Relaxed structures: MnGa12

In MnGa12, a fraction x of the Ga atoms was replaced by Zn. Every composition used one cell of 13 atoms with 12 of these sites, and the atoms and the lattice relaxed.

MnGa12 (Im-3), spin-polarized, relaxed in r2SCAN (VASP):
{"group": "Im-3", "cell": {"a": 7.617}, "sites": [["Ga", "24g", 0, 0.3082, 0.1917], ["Mn", "2a", 0, 0, 0]]}

MnZn4Ga8 (Immm), spin-polarized, relaxed in PBEsol (VASP):
{"group": "Immm", "cell": {"a": 7.241, "b": 7.334, "c": 7.611}, "sites": [["Ga", "8m", 0.1832, 0, 0.2978], ["Ga", "8n", 0.1916, 0.3081, 0.5], ["Mn", "2a", 0, 0, 0], ["Zn", "8l", 0, 0.3169, 0.1778]]}

MnZn6Ga6 (C2/m), spin-polarized, relaxed in PBEsol (VASP):
{"group": "C2/m", "cell": {"a": 10.304, "b": 7.373, "c": 7.078, "beta": 132.25}, "sites": [["Ga", "4i", 0.1784, 0, 0.8621], ["Ga", "8j", 0.003, 0.3069, 0.1911], ["Mn", "2a", 0, 0, 0], ["Zn", "4i", 0.189, 0, 0.4983], ["Zn", "8j", 0.192, 0.3217, 0.6906]]}

MnZn11Ga (Cm), spin-polarized, relaxed in PBEsol (VASP):
{"group": "Cm", "cell": {"a": 9.611, "b": 8.383, "c": 6.763, "beta": 134.62}, "sites": [["Ga", "2a", 0.1829, 0.5, 0.8893], ["Mn", "2a", 0.4904, 0.5, 0.9935], ["Zn", "2a", 0.1795, 0.5, 0.4618], ["Zn", "2a", 0.313, 0, 0.104], ["Zn", "2a", 0.3132, 0, 0.5215], ["Zn", "4b", 0.0033, 0.1719, 0.3195], ["Zn", "4b", 0.1932, 0.2558, 0.1924], ["Zn", "4b", 0.3165, 0.2281, 0.8186], ["Zn", "4b", 0.4975, 0.3362, 0.6844]]}
